Relaxed surfaces of La6Nd4Ir23 (R-3m)

Miller indices refer to the conventional cell with roughly a = 5.4 Å, c = 145.6 Å. A slab's termination, or an adsorbate's site, needn't be the most stable one. Unless it was free, the lattice is the bulk crystal's, which may come from another functional.

A (0001) slab with O added as an adsorbate (92 Ir, 24 La, 16 Nd and 1 O atoms), relaxed in RPBE with the first 121 atoms held:
133
Lattice="5.4479 0 0 0 9.436 0 0 0 65.3525" pbc="T T F"
Ir 0 0.043 6.738
La 2.724 8.131 7.075
La 0 2.95 7.185
Ir 0 7.81 8.815
Ir 1.368 0.792 8.915
Ir 4.079 0.792 8.915
Ir 2.724 3.158 8.882
Ir 1.391 5.481 8.917
Ir 4.057 5.481 8.917
La 0 3.145 10.529
La 2.724 7.863 10.529
Ir 2.724 1.573 11.124
Ir 0 6.291 11.124
Nd 0 0 11.673
Nd 2.724 4.718 11.673
Ir 2.724 0.004 13.379
Ir 1.365 2.357 13.379
Ir 4.083 2.357 13.379
Ir 0 4.722 13.379
Ir 1.359 7.075 13.379
Ir 4.089 7.075 13.379
Nd 0 0 15.045
Nd 2.724 4.718 15.045
Ir 0 3.145 15.61
Ir 2.724 7.863 15.61
Nd 2.724 1.573 16.175
Nd 0 6.291 16.175
Ir 0 1.569 17.841
Ir 1.365 3.933 17.841
Ir 4.083 3.933 17.841
Ir 2.724 6.287 17.841
Ir 1.359 8.651 17.841
Ir 4.089 8.651 17.841
Nd 2.724 1.573 19.547
Nd 0 6.291 19.547
Ir 0 0 20.097
Ir 2.724 4.718 20.097
La 0 3.145 20.692
La 2.724 7.863 20.692
Ir 1.371 0.791 22.342
Ir 4.077 0.791 22.342
Ir 2.724 3.135 22.342
Ir 1.353 5.509 22.342
Ir 4.094 5.509 22.342
Ir 0 7.854 22.342
La 0 3.145 24.138
La 2.724 7.863 24.138
Ir 2.724 1.573 24.65
Ir 0 6.291 24.65
La 0 0 25.033
La 2.724 4.718 25.033
Ir 2.724 0.001 27.014
Ir 1.363 2.359 27.014
Ir 4.085 2.359 27.014
Ir 0 4.719 27.014
Ir 1.361 7.077 27.014
Ir 4.087 7.077 27.014
Ir 0 0 27.672
Ir 2.724 4.718 27.672
Ir 0 3.145 29.29
Ir 2.724 7.863 29.29
La 2.724 1.573 29.611
La 0 6.291 29.611
Ir 0 1.532 31.427
Ir 1.397 3.952 31.427
Ir 4.05 3.952 31.427
Ir 2.724 6.25 31.427
Ir 1.327 8.67 31.427
Ir 4.121 8.67 31.427
La 2.724 1.573 33.065
La 0 6.291 33.065
Ir 0 0 33.759
Ir 2.724 4.718 33.759
La 0 3.145 34.206
La 2.724 7.863 34.206
Ir 1.365 0.788 35.985
Ir 4.083 0.788 35.985
Ir 2.724 3.142 35.985
Ir 1.359 5.506 35.985
Ir 4.088 5.506 35.985
Ir 0 7.86 35.985
Nd 0 3.145 37.623
Nd 2.724 7.863 37.623
Ir 2.724 1.573 38.234
Ir 0 6.291 38.234
Nd 0 0 38.78
Nd 2.724 4.718 38.78
Ir 2.724 0 40.466
Ir 1.362 2.359 40.466
Ir 4.086 2.359 40.466
Ir 0 4.718 40.466
Ir 1.362 7.077 40.466
Ir 4.086 7.077 40.466
Nd 0 0 42.153
Nd 2.724 4.718 42.153
Ir 0 3.145 42.699
Ir 2.724 7.863 42.699
Nd 2.724 1.573 43.31
Nd 0 6.291 43.31
Ir 0 1.576 44.948
Ir 1.359 3.93 44.948
Ir 4.088 3.93 44.948
Ir 2.724 6.294 44.948
Ir 1.365 8.648 44.948
Ir 4.083 8.648 44.948
La 2.724 1.573 46.727
La 0 6.291 46.727
Ir 0 0 47.174
Ir 2.724 4.718 47.174
La 0 3.145 47.868
La 2.724 7.863 47.868
Ir 1.327 0.766 49.506
Ir 4.121 0.766 49.506
Ir 2.724 3.186 49.506
Ir 1.397 5.484 49.506
Ir 4.05 5.484 49.506
Ir 0 7.904 49.506
La 0 3.145 51.322
La 2.724 7.863 51.322
Ir 2.724 1.573 51.643
Ir 0 6.291 51.643
Ir 1.501 5.449 53.618
Ir 1.355 0.733 53.73
Ir 4.203 0.67 53.669
Ir 2.737 3.129 53.743
Ir 4.121 5.483 53.785
Ir 0.05 7.84 53.766
Ir 0.056 3.077 54.236
Ir 2.797 7.809 54.158
La 2.969 1.378 56.023
Ir 3.506 4.257 55.982
La 0.641 5.801 56.251
O 2.44 4.909 57.404

A (0001) slab with O added as an adsorbate (92 Ir, 24 La, 16 Nd and 1 O atoms), relaxed in RPBE with the first 123 atoms held:
133
Lattice="5.4479 0 0 0 9.436 0 0 0 65.3525" pbc="T T F"
Ir 0 3.17 6.801
La 2.724 4.428 6.937
La 0 0.286 7.019
Ir 1.38 2.35 9.015
Ir 4.068 2.35 9.015
Ir 0 4.741 8.974
Ir 1.382 7.081 9.016
Ir 4.066 7.081 9.016
Ir 2.724 9.407 9.009
Ir 0 0 9.592
Ir 2.724 4.718 9.592
Ir 2.724 1.573 11.209
Ir 0 6.291 11.209
La 0 3.145 11.53
La 2.724 7.863 11.53
Ir 1.327 0.766 13.347
Ir 4.121 0.766 13.347
Ir 2.724 3.186 13.347
Ir 1.397 5.484 13.347
Ir 4.05 5.484 13.347
Ir 0 7.904 13.347
La 0 3.145 14.984
La 2.724 7.863 14.984
Ir 0 0 15.678
Ir 2.724 4.718 15.678
La 2.724 1.573 16.125
La 0 6.291 16.125
Ir 0 1.576 17.904
Ir 1.359 3.93 17.904
Ir 4.088 3.93 17.904
Ir 2.724 6.294 17.904
Ir 1.365 8.648 17.904
Ir 4.083 8.648 17.904
Nd 2.724 1.573 19.543
Nd 0 6.291 19.543
Ir 0 3.145 20.154
Ir 2.724 7.863 20.154
Nd 0 0 20.7
Nd 2.724 4.718 20.7
Ir 2.724 0 22.386
Ir 1.362 2.359 22.386
Ir 4.086 2.359 22.386
Ir 0 4.718 22.386
Ir 1.362 7.077 22.386
Ir 4.086 7.077 22.386
Nd 0 0 24.072
Nd 2.724 4.718 24.072
Ir 2.724 1.573 24.619
Ir 0 6.291 24.619
Nd 0 3.145 25.23
Nd 2.724 7.863 25.23
Ir 1.365 0.788 26.868
Ir 4.083 0.788 26.868
Ir 2.724 3.142 26.868
Ir 1.359 5.506 26.868
Ir 4.088 5.506 26.868
Ir 0 7.86 26.868
La 0 3.145 28.647
La 2.724 7.863 28.647
Ir 0 0 29.094
Ir 2.724 4.718 29.094
La 2.724 1.573 29.788
La 0 6.291 29.788
Ir 0 1.532 31.426
Ir 1.397 3.952 31.426
Ir 4.05 3.952 31.426
Ir 2.724 6.25 31.426
Ir 1.327 8.67 31.426
Ir 4.121 8.67 31.426
La 2.724 1.573 33.242
La 0 6.291 33.242
Ir 0 3.145 33.563
Ir 2.724 7.863 33.563
Ir 0 0 35.18
Ir 2.724 4.718 35.18
Ir 2.724 0.001 35.839
Ir 1.363 2.359 35.839
Ir 4.085 2.359 35.839
Ir 0 4.719 35.839
Ir 1.361 7.077 35.839
Ir 4.087 7.077 35.839
La 0 0 37.819
La 2.724 4.718 37.819
Ir 2.724 1.573 38.202
Ir 0 6.291 38.202
La 0 3.145 38.715
La 2.724 7.863 38.715
Ir 1.371 0.791 40.51
Ir 4.077 0.791 40.51
Ir 2.724 3.135 40.51
Ir 1.353 5.509 40.51
Ir 4.094 5.509 40.51
Ir 0 7.854 40.51
La 0 3.145 42.161
La 2.724 7.863 42.161
Ir 0 0 42.756
Ir 2.724 4.718 42.756
Nd 2.724 1.573 43.305
Nd 0 6.291 43.305
Ir 0 1.569 45.011
Ir 1.365 3.933 45.011
Ir 4.083 3.933 45.011
Ir 2.724 6.287 45.011
Ir 1.359 8.651 45.011
Ir 4.089 8.651 45.011
Nd 2.724 1.573 46.677
Nd 0 6.291 46.677
Ir 0 3.145 47.242
Ir 2.724 7.863 47.242
Nd 0 0 47.808
Nd 2.724 4.718 47.808
Ir 2.724 0.004 49.473
Ir 1.365 2.357 49.473
Ir 4.083 2.357 49.473
Ir 0 4.722 49.473
Ir 1.359 7.075 49.473
Ir 4.089 7.075 49.473
Nd 0 0 51.179
Nd 2.724 4.718 51.179
Ir 2.724 1.573 51.729
Ir 0 6.291 51.729
La 0 3.145 52.324
La 2.724 7.863 52.324
Ir 4.01 5.488 53.818
Ir 2.691 3.186 53.892
Ir 1.367 5.517 53.926
Ir 1.416 0.731 54
Ir 0.047 7.848 53.974
Ir 3.951 0.826 54.092
La 5.157 3.601 55.897
Ir 5.392 0.104 55.982
La 3.513 6.988 56.197
O 4.399 5.231 57.121

A (0001) slab with O added as an adsorbate (92 Ir, 24 La, 16 Nd and 1 O atoms), relaxed in RPBE with the first 121 atoms held:
133
Lattice="5.4479 0 0 0 9.436 0 0 0 65.3525" pbc="T T F"
Ir 0 0.043 6.738
La 2.724 8.131 7.075
La 0 2.95 7.185
Ir 0 7.81 8.815
Ir 1.368 0.792 8.915
Ir 4.079 0.792 8.915
Ir 2.724 3.158 8.882
Ir 1.391 5.481 8.917
Ir 4.057 5.481 8.917
La 0 3.145 10.529
La 2.724 7.863 10.529
Ir 2.724 1.573 11.124
Ir 0 6.291 11.124
Nd 0 0 11.673
Nd 2.724 4.718 11.673
Ir 2.724 0.004 13.379
Ir 1.365 2.357 13.379
Ir 4.083 2.357 13.379
Ir 0 4.722 13.379
Ir 1.359 7.075 13.379
Ir 4.089 7.075 13.379
Nd 0 0 15.045
Nd 2.724 4.718 15.045
Ir 0 3.145 15.61
Ir 2.724 7.863 15.61
Nd 2.724 1.573 16.175
Nd 0 6.291 16.175
Ir 0 1.569 17.841
Ir 1.365 3.933 17.841
Ir 4.083 3.933 17.841
Ir 2.724 6.287 17.841
Ir 1.359 8.651 17.841
Ir 4.089 8.651 17.841
Nd 2.724 1.573 19.547
Nd 0 6.291 19.547
Ir 0 0 20.097
Ir 2.724 4.718 20.097
La 0 3.145 20.692
La 2.724 7.863 20.692
Ir 1.371 0.791 22.342
Ir 4.077 0.791 22.342
Ir 2.724 3.135 22.342
Ir 1.353 5.509 22.342
Ir 4.094 5.509 22.342
Ir 0 7.854 22.342
La 0 3.145 24.138
La 2.724 7.863 24.138
Ir 2.724 1.573 24.65
Ir 0 6.291 24.65
La 0 0 25.033
La 2.724 4.718 25.033
Ir 2.724 0.001 27.014
Ir 1.363 2.359 27.014
Ir 4.085 2.359 27.014
Ir 0 4.719 27.014
Ir 1.361 7.077 27.014
Ir 4.087 7.077 27.014
Ir 0 0 27.672
Ir 2.724 4.718 27.672
Ir 0 3.145 29.29
Ir 2.724 7.863 29.29
La 2.724 1.573 29.611
La 0 6.291 29.611
Ir 0 1.532 31.427
Ir 1.397 3.952 31.427
Ir 4.05 3.952 31.427
Ir 2.724 6.25 31.427
Ir 1.327 8.67 31.427
Ir 4.121 8.67 31.427
La 2.724 1.573 33.065
La 0 6.291 33.065
Ir 0 0 33.759
Ir 2.724 4.718 33.759
La 0 3.145 34.206
La 2.724 7.863 34.206
Ir 1.365 0.788 35.985
Ir 4.083 0.788 35.985
Ir 2.724 3.142 35.985
Ir 1.359 5.506 35.985
Ir 4.088 5.506 35.985
Ir 0 7.86 35.985
Nd 0 3.145 37.623
Nd 2.724 7.863 37.623
Ir 2.724 1.573 38.234
Ir 0 6.291 38.234
Nd 0 0 38.78
Nd 2.724 4.718 38.78
Ir 2.724 0 40.466
Ir 1.362 2.359 40.466
Ir 4.086 2.359 40.466
Ir 0 4.718 40.466
Ir 1.362 7.077 40.466
Ir 4.086 7.077 40.466
Nd 0 0 42.153
Nd 2.724 4.718 42.153
Ir 0 3.145 42.699
Ir 2.724 7.863 42.699
Nd 2.724 1.573 43.31
Nd 0 6.291 43.31
Ir 0 1.576 44.948
Ir 1.359 3.93 44.948
Ir 4.088 3.93 44.948
Ir 2.724 6.294 44.948
Ir 1.365 8.648 44.948
Ir 4.083 8.648 44.948
La 2.724 1.573 46.727
La 0 6.291 46.727
Ir 0 0 47.174
Ir 2.724 4.718 47.174
La 0 3.145 47.868
La 2.724 7.863 47.868
Ir 1.327 0.766 49.506
Ir 4.121 0.766 49.506
Ir 2.724 3.186 49.506
Ir 1.397 5.484 49.506
Ir 4.05 5.484 49.506
Ir 0 7.904 49.506
La 0 3.145 51.322
La 2.724 7.863 51.322
Ir 2.724 1.573 51.643
Ir 0 6.291 51.643
Ir 0 0.033 53.358
Ir 2.724 4.778 53.512
Ir 2.724 0.03 53.871
Ir 1.376 7.127 53.885
Ir 4.072 7.127 53.885
Ir 1.411 2.391 53.973
Ir 4.037 2.391 53.973
Ir 0 4.803 53.984
La 0 0.153 55.873
Ir 0 3.238 56.049
La 2.724 4.695 56.086
O 0 3.761 57.784

A (0001) slab with O added as an adsorbate (92 Ir, 24 La, 16 Nd and 1 O atoms), relaxed in RPBE with the first 121 atoms held:
133
Lattice="5.4479 0 0 0 9.436 0 0 0 65.3525" pbc="T T F"
Ir 0 0.043 6.738
La 2.724 8.131 7.075
La 0 2.95 7.185
Ir 0 7.81 8.815
Ir 1.368 0.792 8.915
Ir 4.079 0.792 8.915
Ir 2.724 3.158 8.882
Ir 1.391 5.481 8.917
Ir 4.057 5.481 8.917
La 0 3.145 10.529
La 2.724 7.863 10.529
Ir 2.724 1.573 11.124
Ir 0 6.291 11.124
Nd 0 0 11.673
Nd 2.724 4.718 11.673
Ir 2.724 0.004 13.379
Ir 1.365 2.357 13.379
Ir 4.083 2.357 13.379
Ir 0 4.722 13.379
Ir 1.359 7.075 13.379
Ir 4.089 7.075 13.379
Nd 0 0 15.045
Nd 2.724 4.718 15.045
Ir 0 3.145 15.61
Ir 2.724 7.863 15.61
Nd 2.724 1.573 16.175
Nd 0 6.291 16.175
Ir 0 1.569 17.841
Ir 1.365 3.933 17.841
Ir 4.083 3.933 17.841
Ir 2.724 6.287 17.841
Ir 1.359 8.651 17.841
Ir 4.089 8.651 17.841
Nd 2.724 1.573 19.547
Nd 0 6.291 19.547
Ir 0 0 20.097
Ir 2.724 4.718 20.097
La 0 3.145 20.692
La 2.724 7.863 20.692
Ir 1.371 0.791 22.342
Ir 4.077 0.791 22.342
Ir 2.724 3.135 22.342
Ir 1.353 5.509 22.342
Ir 4.094 5.509 22.342
Ir 0 7.854 22.342
La 0 3.145 24.138
La 2.724 7.863 24.138
Ir 2.724 1.573 24.65
Ir 0 6.291 24.65
La 0 0 25.033
La 2.724 4.718 25.033
Ir 2.724 0.001 27.014
Ir 1.363 2.359 27.014
Ir 4.085 2.359 27.014
Ir 0 4.719 27.014
Ir 1.361 7.077 27.014
Ir 4.087 7.077 27.014
Ir 0 0 27.672
Ir 2.724 4.718 27.672
Ir 0 3.145 29.29
Ir 2.724 7.863 29.29
La 2.724 1.573 29.611
La 0 6.291 29.611
Ir 0 1.532 31.427
Ir 1.397 3.952 31.427
Ir 4.05 3.952 31.427
Ir 2.724 6.25 31.427
Ir 1.327 8.67 31.427
Ir 4.121 8.67 31.427
La 2.724 1.573 33.065
La 0 6.291 33.065
Ir 0 0 33.759
Ir 2.724 4.718 33.759
La 0 3.145 34.206
La 2.724 7.863 34.206
Ir 1.365 0.788 35.985
Ir 4.083 0.788 35.985
Ir 2.724 3.142 35.985
Ir 1.359 5.506 35.985
Ir 4.088 5.506 35.985
Ir 0 7.86 35.985
Nd 0 3.145 37.623
Nd 2.724 7.863 37.623
Ir 2.724 1.573 38.234
Ir 0 6.291 38.234
Nd 0 0 38.78
Nd 2.724 4.718 38.78
Ir 2.724 0 40.466
Ir 1.362 2.359 40.466
Ir 4.086 2.359 40.466
Ir 0 4.718 40.466
Ir 1.362 7.077 40.466
Ir 4.086 7.077 40.466
Nd 0 0 42.153
Nd 2.724 4.718 42.153
Ir 0 3.145 42.699
Ir 2.724 7.863 42.699
Nd 2.724 1.573 43.31
Nd 0 6.291 43.31
Ir 0 1.576 44.948
Ir 1.359 3.93 44.948
Ir 4.088 3.93 44.948
Ir 2.724 6.294 44.948
Ir 1.365 8.648 44.948
Ir 4.083 8.648 44.948
La 2.724 1.573 46.727
La 0 6.291 46.727
Ir 0 0 47.174
Ir 2.724 4.718 47.174
La 0 3.145 47.868
La 2.724 7.863 47.868
Ir 1.327 0.766 49.506
Ir 4.121 0.766 49.506
Ir 2.724 3.186 49.506
Ir 1.397 5.484 49.506
Ir 4.05 5.484 49.506
Ir 0 7.904 49.506
La 0 3.145 51.322
La 2.724 7.863 51.322
Ir 2.724 1.573 51.643
Ir 0 6.291 51.643
Ir 5.446 8.041 53.584
Ir 1.354 0.844 53.743
Ir 4.056 0.855 53.729
Ir 2.722 3.335 53.674
Ir 1.365 5.582 53.779
Ir 4.042 5.593 53.786
Ir 2.645 7.96 54.146
Ir 0.002 3.319 54.234
Ir 0.011 1.231 55.949
La 4.849 7.698 56.226
La 2.691 1.856 56.335
O 4.227 0.209 57.265

A (0001) slab (92 Ir, 24 La and 16 Nd atoms), relaxed in RPBE with the first 123 atoms held:
132
Lattice="5.4479 0 0 0 9.436 0 0 0 65.3525" pbc="T T F"
Ir 0 3.17 6.801
La 2.724 4.428 6.937
La 0 0.286 7.019
Ir 1.38 2.35 9.015
Ir 4.068 2.35 9.015
Ir 0 4.741 8.974
Ir 1.382 7.081 9.016
Ir 4.066 7.081 9.016
Ir 2.724 9.407 9.009
Ir 0 0 9.592
Ir 2.724 4.718 9.592
Ir 2.724 1.573 11.209
Ir 0 6.291 11.209
La 0 3.145 11.53
La 2.724 7.863 11.53
Ir 1.327 0.766 13.347
Ir 4.121 0.766 13.347
Ir 2.724 3.186 13.347
Ir 1.397 5.484 13.347
Ir 4.05 5.484 13.347
Ir 0 7.904 13.347
La 0 3.145 14.984
La 2.724 7.863 14.984
Ir 0 0 15.678
Ir 2.724 4.718 15.678
La 2.724 1.573 16.125
La 0 6.291 16.125
Ir 0 1.576 17.904
Ir 1.359 3.93 17.904
Ir 4.088 3.93 17.904
Ir 2.724 6.294 17.904
Ir 1.365 8.648 17.904
Ir 4.083 8.648 17.904
Nd 2.724 1.573 19.543
Nd 0 6.291 19.543
Ir 0 3.145 20.154
Ir 2.724 7.863 20.154
Nd 0 0 20.7
Nd 2.724 4.718 20.7
Ir 2.724 0 22.386
Ir 1.362 2.359 22.386
Ir 4.086 2.359 22.386
Ir 0 4.718 22.386
Ir 1.362 7.077 22.386
Ir 4.086 7.077 22.386
Nd 0 0 24.072
Nd 2.724 4.718 24.072
Ir 2.724 1.573 24.619
Ir 0 6.291 24.619
Nd 0 3.145 25.23
Nd 2.724 7.863 25.23
Ir 1.365 0.788 26.868
Ir 4.083 0.788 26.868
Ir 2.724 3.142 26.868
Ir 1.359 5.506 26.868
Ir 4.088 5.506 26.868
Ir 0 7.86 26.868
La 0 3.145 28.647
La 2.724 7.863 28.647
Ir 0 0 29.094
Ir 2.724 4.718 29.094
La 2.724 1.573 29.788
La 0 6.291 29.788
Ir 0 1.532 31.426
Ir 1.397 3.952 31.426
Ir 4.05 3.952 31.426
Ir 2.724 6.25 31.426
Ir 1.327 8.67 31.426
Ir 4.121 8.67 31.426
La 2.724 1.573 33.242
La 0 6.291 33.242
Ir 0 3.145 33.563
Ir 2.724 7.863 33.563
Ir 0 0 35.18
Ir 2.724 4.718 35.18
Ir 2.724 0.001 35.839
Ir 1.363 2.359 35.839
Ir 4.085 2.359 35.839
Ir 0 4.719 35.839
Ir 1.361 7.077 35.839
Ir 4.087 7.077 35.839
La 0 0 37.819
La 2.724 4.718 37.819
Ir 2.724 1.573 38.202
Ir 0 6.291 38.202
La 0 3.145 38.715
La 2.724 7.863 38.715
Ir 1.371 0.791 40.51
Ir 4.077 0.791 40.51
Ir 2.724 3.135 40.51
Ir 1.353 5.509 40.51
Ir 4.094 5.509 40.51
Ir 0 7.854 40.51
La 0 3.145 42.161
La 2.724 7.863 42.161
Ir 0 0 42.756
Ir 2.724 4.718 42.756
Nd 2.724 1.573 43.305
Nd 0 6.291 43.305
Ir 0 1.569 45.011
Ir 1.365 3.933 45.011
Ir 4.083 3.933 45.011
Ir 2.724 6.287 45.011
Ir 1.359 8.651 45.011
Ir 4.089 8.651 45.011
Nd 2.724 1.573 46.677
Nd 0 6.291 46.677
Ir 0 3.145 47.242
Ir 2.724 7.863 47.242
Nd 0 0 47.808
Nd 2.724 4.718 47.808
Ir 2.724 0.004 49.473
Ir 1.365 2.357 49.473
Ir 4.083 2.357 49.473
Ir 0 4.722 49.473
Ir 1.359 7.075 49.473
Ir 4.089 7.075 49.473
Nd 0 0 51.179
Nd 2.724 4.718 51.179
Ir 2.724 1.573 51.729
Ir 0 6.291 51.729
La 0 3.145 52.324
La 2.724 7.863 52.324
Ir 1.37 0.792 53.944
Ir 4.077 0.792 53.943
Ir 1.388 5.485 53.942
Ir 4.059 5.485 53.943
Ir 2.724 3.163 53.969
Ir 0 7.818 54.029
La 5.447 2.948 55.666
La 2.724 8.109 55.776
Ir 0 0.044 56.115
